Relaxed crystal structures

Bi2ZrSnS6 (R-3m), relaxed in r2SCAN+rVV10:
{"group": "R-3m", "cell": {"a": 3.659, "c": 61.143}, "sites": [["Bi", "6c", 0, 0, 0.0678], ["Zr", "3a", 0, 0, 0], ["Sn", "3b", 0, 0, 0.5], ["S", "6c", 0, 0, 0.1427], ["S", "6c", 0, 0, 0.358], ["S", "6c", 0, 0, 0.4284]]}

Bi2ZrSnS6 (P21/m), relaxed in r2SCAN+rVV10:
{"group": "P2_1/m", "cell": {"a": 9.944, "b": 3.851, "c": 13.377, "beta": 89.77}, "sites": [["Zr", "2e", 0.1594, 0.25, 0.0363], ["Sn", "2e", 0.4408, 0.75, 0.1612], ["S", "2e", 1.0063, 0.75, 0.109], ["S", "2e", 0.3087, 0.75, 0.9762], ["S", "2e", 0.2722, 0.25, 0.2089], ["Bi", "2e", 0.6617, 0.25, 0.4487], ["Bi", "2e", -0.0121, 0.75, 0.3495], ["S", "2e", 0.5042, 0.75, 0.3707], ["S", "2e", 0.8561, 0.75, 0.522], ["S", "2e", 0.8232, 0.25, 0.2845]]}

Bi2ZrSnS6 (P21/m), relaxed in r2SCAN+rVV10:
{"group": "P2_1/m", "cell": {"a": 11.013, "b": 3.905, "c": 11.025, "beta": 89.23}, "sites": [["Zr", "2e", 0.4841, 0.25, 0.1665], ["Sn", "2e", 0.6482, 0.75, 0.4196], ["S", "2e", 0.6037, 0.75, 0.0493], ["S", "2e", 0.7008, 0.25, 0.2719], ["S", "2e", 0.4369, 0.75, 0.3129], ["Bi", "2e", 0.0278, 0.25, 0.3344], ["Bi", "2e", 0.1675, 0.75, 0.0128], ["S", "2e", 0.1358, 0.75, 0.4539], ["S", "2e", 0.2296, 0.25, 0.1806], ["S", "2e", 0.9579, 0.75, 0.1318]]}

Bi2ZrSnS6 (P21/m), relaxed in r2SCAN+rVV10:
{"group": "P2_1/m", "cell": {"a": 11.344, "b": 3.94, "c": 10.475, "beta": 88.63}, "sites": [["Zr", "2e", 0.4765, 0.25, 0.1717], ["Bi", "2e", 0.6658, 0.75, 0.4466], ["S", "2e", 0.5868, 0.75, 0.0655], ["S", "2e", 0.6915, 0.25, 0.2792], ["S", "2e", 0.4476, 0.75, 0.3524], ["Bi", "2e", 0.0348, 0.25, 0.3255], ["Sn", "2e", 0.1686, 0.75, 0.0133], ["S", "2e", 0.1352, 0.75, 0.471], ["S", "2e", 0.2489, 0.25, 0.1841], ["S", "2e", 0.9665, 0.75, 0.145]]}

Bi2ZrSnS6 (P21/m), relaxed in r2SCAN+rVV10:
{"group": "P2_1/m", "cell": {"a": 19.624, "b": 3.872, "c": 16.604, "beta": 126.44}, "sites": [["Zr", "2e", 0.1009, 0.25, 0.0527], ["Sn", "2e", 0.3039, 0.75, 0.164], ["S", "2e", 0.0528, 0.75, 0.111], ["S", "2e", 0.1447, 0.75, 0.9858], ["S", "2e", 0.2439, 0.25, 0.2171], ["Zr", "2e", 0.0513, 0.25, 0.4497], ["Sn", "2e", 0.1508, 0.75, 0.3484], ["S", "2e", 0.9439, 0.75, 0.3896], ["S", "2e", 0.1629, 0.75, 0.5192], ["S", "2e", 0.0325, 0.25, 0.2892], ["Bi", "2e", 0.6054, 0.25, 0.03], ["Bi", "2e", 0.8223, 0.75, 0.1465], ["S", "2e", 0.5786, 0.75, 0.122], ["S", "2e", 0.6789, 0.75, 0.9729], ["S", "2e", 0.7683, 0.25, 0.2052], ["Bi", "2e", 0.571, 0.25, 0.4669], ["Bi", "2e", 0.6682, 0.75, 0.3444], ["S", "2e", 0.4519, 0.75, 0.3779], ["S", "2e", 0.703, 0.75, 0.5238], ["S", "2e", 0.5566, 0.25, 0.2873]]}

Bi2ZrSnS6 (Cmc21), relaxed in r2SCAN+rVV10:
{"group": "Cmc2_1", "cell": {"a": 3.833, "b": 100.091, "c": 10.758}, "sites": [["Zr", "4a", 0, 0.0383, 0.153], ["Sn", "4a", 0, 0.5528, 0.4181], ["S", "4a", 0, 0.5475, 0.0077], ["S", "4a", 0, 0.5297, 0.2898], ["S", "4a", 0, 0.0604, 0.2716], ["Zr", "4a", 0, 0.527, 0.8612], ["Sn", "4a", 0, 0.0124, 0.5964], ["S", "4a", 0, 0.0178, 1.0063], ["S", "4a", 0, 0.0355, 0.7242], ["S", "4a", 0, 0.5048, 0.7432], ["Zr", "4a", 0, 0.0922, 0.6521], ["Sn", "4a", 0, 0.5777, 0.9171], ["S", "4a", 0, 0.583, 0.5072], ["S", "4a", 0, 0.6009, 0.7886], ["S", "4a", 0, 0.0701, 0.7704], ["Zr", "4a", 0, 0.6032, 0.3573], ["Sn", "4a", 0, 0.1179, 0.0855], ["S", "4a", 0, 0.1127, 0.5032], ["S", "4a", 0, 0.0946, 0.2246], ["S", "4a", 0, 0.6255, 0.2356], ["Bi", "4a", 0, 0.1642, 0.2285], ["Bi", "4a", 0, 0.6809, 0.5266], ["S", "4a", 0, 0.6764, 0.0966], ["S", "4a", 0, 0.6571, 0.4207], ["S", "4a", 0, 0.1871, 0.3559], ["Bi", "4a", 0, 0.6579, 0.8838], ["Bi", "4a", 0, 0.1428, 0.5849], ["S", "4a", 0, 0.1456, 1.0108], ["S", "4a", 0, 0.1668, 0.6882], ["S", "4a", 0, 0.6353, 0.7424], ["Bi", "4a", 0, 0.7187, 0.7245], ["Bi", "4a", 0, 0.2013, 1.0181], ["S", "4a", 0, 0.2058, 0.5992], ["S", "4a", 0, 0.2256, 0.9194], ["S", "4a", 0, 0.6954, 0.8506], ["Bi", "4a", 0, 0.2226, 0.3755], ["Bi", "4a", 0, 0.7398, 0.0805], ["S", "4a", 0, 0.7355, 0.5004], ["S", "4a", 0, 0.7156, 0.1801], ["S", "4a", 0, 0.2459, 0.2483]]}

Bi2ZrSnS6 (P21/m), relaxed in r2SCAN+rVV10:
{"group": "P2_1/m", "cell": {"a": 9.333, "b": 3.856, "c": 14.08, "beta": 91.01}, "sites": [["Zr", "2e", 0.1706, 0.25, 0.0237], ["Bi", "2e", 0.4831, 0.75, 0.1873], ["S", "2e", 0.0192, 0.75, 0.104], ["S", "2e", 0.327, 0.75, 0.9711], ["S", "2e", 0.291, 0.25, 0.195], ["Bi", "2e", 0.672, 0.25, 0.4438], ["Sn", "2e", 0.9855, 0.75, 0.3376], ["S", "2e", 0.4768, 0.75, 0.3682], ["S", "2e", 0.8566, 0.75, 0.5033], ["S", "2e", 0.802, 0.25, 0.2797]]}

TlBiZr2S6 (P21/m), no spin, relaxed in r2SCAN+rVV10:
{"group": "P2_1/m", "cell": {"a": 9.075, "b": 3.758, "c": 13.923, "beta": 93.16}, "sites": [["Zr", "2e", 0.173, 0.25, 0.0415], ["Bi", "2e", 0.5041, 0.75, 0.198], ["S", "2e", 0.0026, 0.75, 0.1056], ["S", "2e", 0.3388, 0.75, 0.9911], ["S", "2e", 0.2935, 0.25, 0.2143], ["Zr", "2e", 0.6689, 0.25, 0.441], ["Tl", "2e", 1.0252, 0.75, 0.326], ["S", "2e", 0.4743, 0.75, 0.3958], ["S", "2e", 0.8304, 0.75, 0.5031], ["S", "2e", 0.7291, 0.25, 0.2706]]}

Bi2ZrSnS6 (Cm), relaxed in r2SCAN+rVV10:
{"group": "Cm", "cell": {"a": 25.202, "b": 3.835, "c": 10.731, "beta": 93.6}, "sites": [["Zr", "2a", 0.004, 0, 0.16], ["Sn", "2a", 0.563, 0, 0.4414], ["S", "2a", 0.5436, 0, 0.0206], ["S", "2a", 0.4685, 0, 0.2848], ["S", "2a", 0.0923, 0, 0.2943], ["Zr", "2a", 0.4663, 0, 0.8534], ["Sn", "2a", 0.8996, 0, 0.5877], ["S", "2a", 0.9276, 0, 0.9888], ["S", "2a", -0.0041, 0, 0.714], ["S", "2a", 0.3742, 0, 0.7395], ["Bi", "2a", 0.2207, 0, 0.6677], ["Bi", "2a", 0.6639, 0, 0.959], ["S", "2a", 0.6719, 0, 0.5315], ["S", "2a", 0.758, 0, 0.8654], ["S", "2a", 0.1316, 0, 0.7978], ["Bi", "2a", 0.7503, 0, 0.3332], ["Bi", "2a", 0.3141, 0, 0.0441], ["S", "2a", 0.298, 0, 0.4706], ["S", "2a", 0.2201, 0, 0.1308], ["S", "2a", 0.8399, 0, 0.2127]]}

Bi2ZrSnS6 (P21/m), no spin, relaxed in r2SCAN+rVV10:
{"group": "P2_1/m", "cell": {"a": 21.18, "b": 3.835, "c": 16.125, "beta": 130.85}, "sites": [["Zr", "2e", 0.14, 0.75, -0.0405], ["Sn", "2e", 0.9459, 0.25, 0.8394], ["S", "2e", 0.1589, 0.25, 0.8727], ["S", "2e", 0.1035, 0.25, 0.0329], ["S", "2e", -0.0068, 0.75, 0.7807], ["Bi", "2e", 0.335, 0.25, 0.0147], ["Bi", "2e", 0.5555, 0.75, 0.1531], ["S", "2e", 0.3088, 0.75, 0.1077], ["S", "2e", 0.4084, 0.75, 0.955], ["S", "2e", 0.4962, 0.25, 0.2066], ["Zr", "2e", 0.1893, 0.25, 0.5488], ["Sn", "2e", 0.1068, 0.75, 0.661], ["S", "2e", 0.2982, 0.75, 0.6457], ["S", "2e", 0.0816, 0.75, 0.4727], ["S", "2e", 0.215, 0.25, 0.7258], ["Bi", "2e", 0.3317, 0.75, 0.5008], ["Bi", "2e", 0.3981, 0.25, 0.345], ["S", "2e", 0.2146, 0.25, 0.4102], ["S", "2e", 0.4578, 0.25, 0.5474], ["S", "2e", 0.2917, 0.75, 0.3023]]}

Bi2ZrSnS6 (P21/m), relaxed in r2SCAN+rVV10:
{"group": "P2_1/m", "cell": {"a": 39.686, "b": 3.866, "c": 16.702, "beta": 127.95}, "sites": [["Zr", "2e", 0.0515, 0.25, 0.0582], ["Sn", "2e", 0.1531, 0.75, 0.1971], ["S", "2e", 0.0244, 0.75, 0.1115], ["S", "2e", 0.0781, 0.75, 1.0073], ["S", "2e", 0.1205, 0.25, 0.2373], ["Zr", "2e", 0.1939, 0.75, 0.9897], ["Sn", "2e", 0.0919, 0.25, 0.8544], ["S", "2e", 0.2164, 0.25, 0.9265], ["S", "2e", 0.1684, 0.25, 0.0436], ["S", "2e", 0.1239, 0.75, 0.813], ["Bi", "2e", 0.3015, 0.25, 0.0888], ["Bi", "2e", 0.4093, 0.75, 0.182], ["S", "2e", 0.2744, 0.75, 0.1548], ["S", "2e", 0.3269, 0.75, 1.0101], ["S", "2e", 0.3894, 0.25, 0.2598], ["Bi", "2e", 0.4483, 0.75, 0.9814], ["Bi", "2e", 0.3391, 0.25, 0.8869], ["S", "2e", 0.4556, 0.25, 0.8821], ["S", "2e", 0.4189, 0.25, 0.0616], ["S", "2e", 0.3638, 0.75, 0.8224], ["Zr", "2e", 0.0257, 0.25, 0.4532], ["Sn", "2e", 0.0687, 0.75, 0.3428], ["S", "2e", 0.9699, 0.75, 0.3863], ["S", "2e", 0.0797, 0.75, 0.519], ["S", "2e", 0.0129, 0.25, 0.2849], ["Zr", "2e", 0.2112, 0.75, 0.5908], ["Sn", "2e", 0.1677, 0.25, 0.7024], ["S", "2e", 0.2676, 0.25, 0.6676], ["S", "2e", 0.1577, 0.25, 0.522], ["S", "2e", 0.2225, 0.75, 0.7567], ["Bi", "2e", 0.2718, 0.25, 0.5057], ["Bi", "2e", 0.3144, 0.75, 0.3755], ["S", "2e", 0.2125, 0.75, 0.4362], ["S", "2e", 0.3383, 0.75, 0.5651], ["S", "2e", 0.2566, 0.25, 0.3215], ["Bi", "2e", 0.4549, 0.75, 0.5183], ["Bi", "2e", 0.4102, 0.25, 0.6524], ["S", "2e", 0.513, 0.25, 0.6063], ["S", "2e", 0.3862, 0.25, 0.4664], ["S", "2e", 0.4668, 0.75, 0.697]]}

Bi2ZrSnS6 (Pmn21), no spin, relaxed in r2SCAN+rVV10:
{"group": "Pmn2_1", "cell": {"a": 3.859, "b": 19.771, "c": 13.331}, "sites": [["Sn", "2a", 0, 0.1401, 0.837], ["S", "2a", 0, 0.3599, 0.8734], ["S", "2a", 0, 0.2131, 0.0159], ["Bi", "2a", 0, 0.4507, 0.0322], ["S", "2a", 0, 0.5251, 0.2101], ["Zr", "2a", 0, 0.9654, 0.0555], ["S", "2a", 0, 0.0254, 0.2218], ["Bi", "2a", 0, 0.64, 0.8507], ["S", "2a", 0, 0.8825, 0.9003], ["S", "2a", 0, 0.6967, 0.0298], ["Sn", "2a", 0, 0.8923, 0.6689], ["S", "2a", 0, 0.1087, 0.6265], ["S", "2a", 0, 0.9593, 0.4909], ["Bi", "2a", 0, 0.2004, 0.4695], ["S", "2a", 0, 0.2751, 0.2924], ["Zr", "2a", 0, 0.7142, 0.4494], ["S", "2a", 0, 0.7771, 0.2837], ["Bi", "2a", 0, 0.39, 0.6503], ["S", "2a", 0, 0.6323, 0.6053], ["S", "2a", 0, 0.4492, 0.4687]]}

Bi2ZrSnS6 (Pmn21), relaxed in r2SCAN+rVV10:
{"group": "Pmn2_1", "cell": {"a": 3.86, "b": 39.572, "c": 13.324}, "sites": [["Zr", "2a", 0, 0.0991, 0.045], ["Sn", "2a", 0, 0.9514, 0.833], ["S", "2a", 0, 0.0599, 0.8919], ["S", "2a", 0, 0.9828, 0.0154], ["S", "2a", 0, 0.1274, 0.2147], ["Zr", "2a", 0, 0.8637, 0.0494], ["Sn", "2a", 0, 0.189, 0.8288], ["S", "2a", 0, 0.299, 0.87], ["S", "2a", 0, 0.2248, 0.0101], ["S", "2a", 0, 0.892, 0.2177], ["Bi", "2a", 0, 0.3436, 0.0298], ["Bi", "2a", 0, 0.7019, 0.844], ["S", "2a", 0, 0.8241, 0.8907], ["S", "2a", 0, 0.7318, 0.0217], ["S", "2a", 0, 0.3826, 0.2061], ["Bi", "2a", 0, 0.6077, 0.0297], ["Bi", "2a", 0, 0.4375, 0.8467], ["S", "2a", 0, 0.5562, 0.8653], ["S", "2a", 0, 0.4683, 0.0244], ["S", "2a", 0, 0.6459, 0.1994], ["Zr", "2a", 0, 0.9791, 0.4564], ["Sn", "2a", 0, 0.831, 0.6636], ["S", "2a", 0, 0.9401, 0.6105], ["S", "2a", 0, 0.8631, 0.4837], ["S", "2a", 0, 0.0064, 0.2849], ["Zr", "2a", 0, 0.7386, 0.445], ["Sn", "2a", 0, 0.0663, 0.669], ["S", "2a", 0, 0.1741, 0.6184], ["S", "2a", 0, 0.0986, 0.4867], ["S", "2a", 0, 0.7693, 0.2779], ["Bi", "2a", 0, 0.2179, 0.4573], ["Bi", "2a", 0, 0.5755, 0.6407], ["S", "2a", 0, 0.6979, 0.6016], ["S", "2a", 0, 0.6068, 0.4622], ["S", "2a", 0, 0.256, 0.2826], ["Bi", "2a", 0, 0.4805, 0.4527], ["Bi", "2a", 0, 0.311, 0.6413], ["S", "2a", 0, 0.4292, 0.6163], ["S", "2a", 0, 0.341, 0.463], ["S", "2a", 0, 0.52, 0.286]]}

ZrSnS3 (Pnma), no spin, relaxed in r2SCAN+rVV10:
{"group": "Pnma", "cell": {"a": 13.928, "b": 3.709, "c": 9.75}, "sites": [["Zr", "4c", 0.0428, 0.25, 0.1564], ["Sn", "4c", 0.3421, 0.25, 0.9391], ["S", "4c", 0.015, 0.25, 0.6792], ["S", "4c", 0.2078, 0.25, 0.2667], ["S", "4c", 0.3933, 0.25, 0.4969]]}

Bi2ZrSnS6 (P21/m), relaxed in r2SCAN+rVV10:
{"group": "P2_1/m", "cell": {"a": 10.772, "b": 3.931, "c": 11.306, "beta": 99.69}, "sites": [["Bi", "2e", 0.1336, 0.25, 0.14], ["Bi", "2e", 0.1627, 0.25, 0.5246], ["Zr", "2e", 0.5523, 0.25, 0.6612], ["Sn", "2e", 0.617, 0.25, 0.0754], ["S", "2e", 0.3409, 0.25, 0.7728], ["S", "2e", 0.3865, 0.25, 0.1843], ["S", "2e", 0.5882, 0.25, 0.44], ["S", "2e", 0.7938, 0.25, 0.6715], ["S", "2e", 0.8573, 0.25, 0.0262], ["S", "2e", 0.9446, 0.25, 0.366]]}
